Relaxed structures: Li2SnF6

Films of Li2SnF6 with (001) faces were cut to different thicknesses. Each has the bulk's composition, and bare surfaces. The in-plane lattice was held at the bulk's, and all atoms relaxed.

Li2SnF6 (P42/mnm), relaxed in HSE06 (VASP):
{"group": "P4_2/mnm", "cell": {"a": 4.732, "c": 9.199}, "sites": [["F", "4f", 0.2034, 0.7966, 0.5], ["F", "8j", 0.1968, 0.8032, 0.16], ["Li", "4e", 0, 0, 0.3395], ["Sn", "2a", 0, 0, 0]]}

Li2SnF6 (P42/mnm), relaxed in LDA (SIESTA):
{"group": "P4_2/mnm", "cell": {"a": 4.612, "c": 9.092}, "sites": [["F", "4f", 0.1952, 0.8048, 0.5], ["F", "8j", 0.1995, 0.8005, 0.1654], ["Li", "4e", 0, 0, 0.3362], ["Sn", "2a", 0, 0, 0]]}

The (001) surface of Li2SnF6 (P42/mnm), 4.6 Å film, relaxed in HSE06 (VASP):
9
Lattice="4.7323 0 0 0 4.7323 0 0 0 15.9745" pbc="T T F"
F 1.382 1.382 6.58
F 3.35 3.35 6.58
Li 0 0 6.678
F 3.768 0.964 7.987
Sn 2.366 2.366 7.987
F 0.964 3.768 7.987
Li 0 0 9.296
F 1.382 1.382 9.394
F 3.35 3.35 9.394

The (001) surface of Li2SnF6 (P42/mnm), 4.6 Å film, relaxed in PBEsol (Quantum ESPRESSO):
9
Lattice="4.7188 0 0 0 4.7188 0 0 0 15.9745" pbc="T T F"
F 1.377 1.377 6.568
F 3.341 3.341 6.568
Li 0 0 6.67
F 3.765 0.953 7.987
Sn 2.359 2.359 7.987
F 0.953 3.765 7.987
Li 0 0 9.305
F 1.377 1.377 9.407
F 3.341 3.341 9.407

The (001) surface of Li2SnF6 (P42/mnm), 4.6 Å film, relaxed in r2SCAN (VASP):
9
Lattice="4.682 0 0 0 4.682 0 0 0 15.9745" pbc="T T F"
F 1.361 1.361 6.568
F 3.321 3.321 6.568
Li 0 0 6.669
F 3.741 0.941 7.987
Sn 2.341 2.341 7.987
F 0.941 3.741 7.987
Li 0 0 9.305
F 1.361 1.361 9.406
F 3.321 3.321 9.406

The (001) surface of Li2SnF6 (P42/mnm), 4.6 Å film, relaxed in LDA (SIESTA):
9
Lattice="4.6121 0 0 0 4.6121 0 0 0 15.9745" pbc="T T F"
F 1.345 1.345 6.538
F 3.267 3.267 6.538
Li 0 0 6.621
F 3.708 0.904 7.987
Sn 2.306 2.306 7.987
F 0.904 3.708 7.987
Li 0 0 9.354
F 1.345 1.345 9.437
F 3.267 3.267 9.437

The (001) surface of Li2SnF6 (P42/mnm), 9.2 Å film, relaxed in HSE06 (VASP):
18
Lattice="4.7323 0 0 0 4.7323 0 0 0 20.5717" pbc="T T F"
F 1.371 1.371 6.552
F 3.362 3.362 6.552
Li 0 0 6.74
Sn 2.366 2.366 7.928
F 3.766 0.966 7.998
F 0.966 3.766 7.998
F 1.445 1.445 9.43
F 3.287 3.287 9.43
Li 0 0 9.547
Li 2.366 2.366 11.025
F 3.811 0.921 11.142
F 0.921 3.811 11.142
Sn 0 0 12.644
F 1.4 1.4 12.573
F 3.332 3.332 12.573
Li 2.366 2.366 13.832
F 3.737 0.995 14.02
F 0.995 3.737 14.02

The (001) surface of Li2SnF6 (P42/mnm), 9.2 Å film, relaxed in PBEsol (Quantum ESPRESSO):
18
Lattice="4.7188 0 0 0 4.7188 0 0 0 20.5717" pbc="T T F"
F 1.367 1.367 6.541
F 3.352 3.352 6.541
Li 0 0 6.727
Sn 2.359 2.359 7.932
F 3.764 0.955 8.004
F 0.955 3.764 8.004
F 1.437 1.437 9.441
F 3.281 3.281 9.441
Li 0 0 9.548
Li 2.359 2.359 11.023
F 3.797 0.922 11.13
F 0.922 3.797 11.13
Sn 0 0 12.64
F 1.404 1.404 12.567
F 3.315 3.315 12.567
Li 2.359 2.359 13.845
F 3.727 0.992 14.03
F 0.992 3.727 14.03

The (001) surface of Li2SnF6 (P42/mnm), 9.2 Å film, relaxed in r2SCAN (VASP):
18
Lattice="4.682 0 0 0 4.682 0 0 0 20.5717" pbc="T T F"
F 1.352 1.352 6.562
F 3.33 3.33 6.562
Li 0 0 6.74
F 3.741 0.941 8.027
Sn 2.341 2.341 7.956
F 0.941 3.741 8.027
Li 0 0 9.547
F 1.418 1.418 9.461
F 3.264 3.264 9.461
Li 2.341 2.341 11.025
F 3.759 0.923 11.111
F 0.923 3.759 11.111
F 1.4 1.4 12.545
F 3.282 3.282 12.545
Sn 0 0 12.616
Li 2.341 2.341 13.832
F 3.693 0.989 14.01
F 0.989 3.693 14.01

The (001) surface of Li2SnF6 (P42/mnm), 9.2 Å film, relaxed in LDA (SIESTA):
18
Lattice="4.6121 0 0 0 4.6121 0 0 0 20.5717" pbc="T T F"
F 1.336 1.336 6.542
F 3.276 3.276 6.542
Li 0 0 6.701
F 3.708 0.904 8.041
Sn 2.306 2.306 7.968
F 0.904 3.708 8.041
F 1.391 1.391 9.49
F 3.221 3.221 9.49
Li 0 0 9.561
Li 2.306 2.306 11.011
F 3.698 0.915 11.082
F 0.915 3.698 11.082
F 1.402 1.402 12.53
F 3.21 3.21 12.53
Sn 0 0 12.603
Li 2.306 2.306 13.871
F 3.642 0.97 14.03
F 0.97 3.642 14.03

The (001) surface of Li2SnF6 (P42/mnm), 13.8 Å film, relaxed in HSE06 (VASP):
27
Lattice="4.7323 0 0 0 4.7323 0 0 0 25.1689" pbc="T T F"
F 1.372 1.372 6.54
F 3.36 3.36 6.54
Li 0 0 6.712
Sn 2.366 2.366 7.92
F 3.767 0.965 7.979
F 0.965 3.767 7.979
F 1.443 1.443 9.417
F 3.29 3.29 9.417
Li 0 0 9.498
F 3.804 0.929 11.108
Li 2.366 2.366 11.072
F 0.929 3.804 11.108
Sn 0 0 12.584
F 1.402 1.402 12.584
F 3.33 3.33 12.584
F 3.804 0.929 14.061
Li 2.366 2.366 14.097
F 0.929 3.804 14.061
Li 0 0 15.671
F 1.443 1.443 15.752
F 3.29 3.29 15.752
F 3.767 0.965 17.19
Sn 2.366 2.366 17.249
F 0.965 3.767 17.19
Li 0 0 18.457
F 1.372 1.372 18.629
F 3.36 3.36 18.629

The (001) surface of Li2SnF6 (P42/mnm), 13.8 Å film, relaxed in PBEsol (Quantum ESPRESSO):
27
Lattice="4.7188 0 0 0 4.7188 0 0 0 25.1689" pbc="T T F"
F 1.368 1.368 6.542
F 3.351 3.351 6.542
Li 0 0 6.715
Sn 2.359 2.359 7.936
F 3.765 0.954 7.996
F 0.954 3.765 7.996
F 1.435 1.435 9.44
F 3.284 3.284 9.44
Li 0 0 9.508
F 3.79 0.929 11.098
Li 2.359 2.359 11.071
F 0.929 3.79 11.098
Sn 0 0 12.584
F 1.407 1.407 12.584
F 3.312 3.312 12.584
F 3.79 0.929 14.071
Li 2.359 2.359 14.098
F 0.929 3.79 14.071
Li 0 0 15.661
F 1.435 1.435 15.729
F 3.284 3.284 15.729
F 3.765 0.954 17.173
Sn 2.359 2.359 17.233
F 0.954 3.765 17.173
Li 0 0 18.454
F 1.368 1.368 18.627
F 3.351 3.351 18.627

The (001) surface of Li2SnF6 (P42/mnm), 13.8 Å film, relaxed in r2SCAN (VASP):
27
Lattice="4.682 0 0 0 4.682 0 0 0 25.1689" pbc="T T F"
F 1.354 1.354 6.571
F 3.328 3.328 6.571
Li 0 0 6.734
F 3.742 0.94 8.026
Sn 2.341 2.341 7.968
F 0.94 3.742 8.026
Li 0 0 9.524
F 1.417 1.417 9.47
F 3.265 3.265 9.47
F 3.753 0.929 11.1
Li 2.341 2.341 11.081
F 0.929 3.753 11.1
Sn 0 0 12.584
F 1.403 1.403 12.584
F 3.279 3.279 12.584
F 3.753 0.929 14.069
Li 2.341 2.341 14.088
F 0.929 3.753 14.069
Li 0 0 15.645
F 1.417 1.417 15.699
F 3.265 3.265 15.699
F 3.742 0.94 17.143
F 0.94 3.742 17.143
Sn 2.341 2.341 17.201
Li 0 0 18.435
F 1.354 1.354 18.598
F 3.328 3.328 18.598

The (001) surface of Li2SnF6 (P42/mnm), 13.8 Å film, relaxed in LDA (SIESTA):
27
Lattice="4.6121 0 0 0 4.6121 0 0 0 25.1689" pbc="T T F"
F 1.337 1.337 6.569
F 3.275 3.275 6.569
Li 0 0 6.717
Sn 2.306 2.306 7.999
F 3.709 0.904 8.06
F 0.904 3.709 8.06
F 1.391 1.391 9.518
F 3.221 3.221 9.518
Li 0 0 9.557
F 3.692 0.92 11.08
Li 2.306 2.306 11.076
F 0.92 3.692 11.08
Sn 0 0 12.584
F 1.406 1.406 12.584
F 3.207 3.207 12.584
F 3.692 0.92 14.089
Li 2.306 2.306 14.093
F 0.92 3.692 14.089
Li 0 0 15.612
F 1.391 1.391 15.651
F 3.221 3.221 15.651
F 3.709 0.904 17.109
F 0.904 3.709 17.109
Sn 2.306 2.306 17.17
Li 0 0 18.452
F 1.337 1.337 18.599
F 3.275 3.275 18.599

The (001) surface of Li2SnF6 (P42/mnm), 18.4 Å film, relaxed in HSE06 (VASP):
36
Lattice="4.7323 0 0 0 4.7323 0 0 0 29.7662" pbc="T T F"
F 1.372 1.372 6.537
F 3.36 3.36 6.537
Li 0 0 6.706
Sn 2.366 2.366 7.916
F 3.767 0.966 7.975
F 0.966 3.767 7.975
F 1.443 1.443 9.413
F 3.289 3.289 9.413
Li 0 0 9.493
F 3.804 0.928 11.103
Li 2.366 2.366 11.061
F 0.928 3.804 11.103
Sn 0 0 12.582
F 1.403 1.403 12.572
F 3.329 3.329 12.572
Li 2.366 2.366 14.048
F 3.8 0.932 14.051
F 0.932 3.8 14.051
Li 0 0 15.719
F 1.434 1.434 15.715
F 3.298 3.298 15.715
F 3.769 0.963 17.194
Sn 2.366 2.366 17.185
F 0.963 3.769 17.194
Li 0 0 18.705
F 1.438 1.438 18.663
F 3.294 3.294 18.663
Li 2.366 2.366 20.273
F 3.809 0.923 20.353
F 0.923 3.809 20.353
Sn 0 0 21.85
F 1.401 1.401 21.791
F 3.332 3.332 21.791
Li 2.366 2.366 23.06
F 3.739 0.994 23.229
F 0.994 3.739 23.229

The (001) surface of Li2SnF6 (P42/mnm), 18.4 Å film, relaxed in PBEsol (Quantum ESPRESSO):
36
Lattice="4.7188 0 0 0 4.7188 0 0 0 29.7662" pbc="T T F"
F 1.368 1.368 6.548
F 3.351 3.351 6.548
Li 0 0 6.721
Sn 2.359 2.359 7.941
F 3.764 0.954 8.003
F 0.954 3.764 8.003
F 1.435 1.435 9.446
F 3.283 3.283 9.446
Li 0 0 9.517
F 3.79 0.929 11.104
Li 2.359 2.359 11.068
F 0.929 3.79 11.104
Sn 0 0 12.592
F 1.408 1.408 12.581
F 3.311 3.311 12.581
F 3.787 0.932 14.072
Li 2.359 2.359 14.059
F 0.932 3.787 14.072
Li 0 0 15.707
F 1.427 1.427 15.694
F 3.291 3.291 15.694
F 3.767 0.952 17.185
Sn 2.359 2.359 17.174
F 0.952 3.767 17.185
Li 0 0 18.698
F 1.431 1.431 18.662
F 3.288 3.288 18.662
Li 2.359 2.359 20.25
F 3.795 0.924 20.32
F 0.924 3.795 20.32
Sn 0 0 21.825
F 1.405 1.405 21.764
F 3.314 3.314 21.764
Li 2.359 2.359 23.045
F 3.728 0.991 23.218
F 0.991 3.728 23.218

The (001) surface of Li2SnF6 (P42/mnm), 18.4 Å film, relaxed in r2SCAN (VASP):
36
Lattice="4.682 0 0 0 4.682 0 0 0 29.7662" pbc="T T F"
F 1.355 1.355 6.578
F 3.327 3.327 6.578
Li 0 0 6.732
F 3.742 0.94 8.032
Sn 2.341 2.341 7.977
F 0.94 3.742 8.032
Li 0 0 9.536
F 1.417 1.417 9.48
F 3.265 3.265 9.48
F 3.754 0.928 11.114
Li 2.341 2.341 11.092
F 0.928 3.754 11.114
Sn 0 0 12.6
F 1.404 1.404 12.593
F 3.278 3.278 12.593
F 3.751 0.931 14.082
Li 2.341 2.341 14.071
F 0.931 3.751 14.082
Li 0 0 15.695
F 1.41 1.41 15.684
F 3.272 3.272 15.684
F 3.745 0.937 17.174
Sn 2.341 2.341 17.166
F 0.937 3.745 17.174
Li 0 0 18.675
F 1.413 1.413 18.652
F 3.269 3.269 18.652
Li 2.341 2.341 20.23
F 3.758 0.924 20.287
F 0.924 3.758 20.287
F 1.401 1.401 21.734
F 3.281 3.281 21.734
Sn 0 0 21.789
Li 2.341 2.341 23.034
F 3.696 0.986 23.188
F 0.986 3.696 23.188

The (001) surface of Li2SnF6 (P42/mnm), 18.4 Å film, relaxed in LDA (SIESTA):
36
Lattice="4.6121 0 0 0 4.6121 0 0 0 29.7662" pbc="T T F"
F 1.337 1.337 6.597
F 3.275 3.275 6.597
Li 0 0 6.747
Sn 2.306 2.306 8.026
F 3.708 0.904 8.09
F 0.904 3.708 8.09
F 1.391 1.391 9.546
F 3.221 3.221 9.546
Li 0 0 9.587
F 3.693 0.92 11.112
Li 2.306 2.306 11.099
F 0.92 3.693 11.112
Sn 0 0 12.617
F 1.405 1.405 12.607
F 3.207 3.207 12.607
F 3.691 0.921 14.119
Li 2.306 2.306 14.093
F 0.921 3.691 14.119
F 1.385 1.385 15.647
F 3.227 3.227 15.647
Li 0 0 15.674
Sn 2.306 2.306 17.149
F 3.711 0.901 17.16
F 0.901 3.711 17.16
Li 0 0 18.667
F 1.387 1.387 18.654
F 3.226 3.226 18.654
F 3.697 0.915 20.22
Li 2.306 2.306 20.179
F 0.915 3.697 20.22
Sn 0 0 21.74
F 1.402 1.402 21.677
F 3.21 3.21 21.677
Li 2.306 2.306 23.019
F 3.643 0.969 23.169
F 0.969 3.643 23.169
